Relaxed crystal structures

LiNiO2 (I41/amd), relaxed in r2SCAN+U:
{"group": "I4_1/amd", "origin": 2, "cell": {"a": 5.821, "c": 7.835}, "sites": [["Li", "8c", 0, 0, 0], ["Ni", "8d", 0, 0, 0.5], ["O", "16h", 0, 0.0113, 0.2625]]}
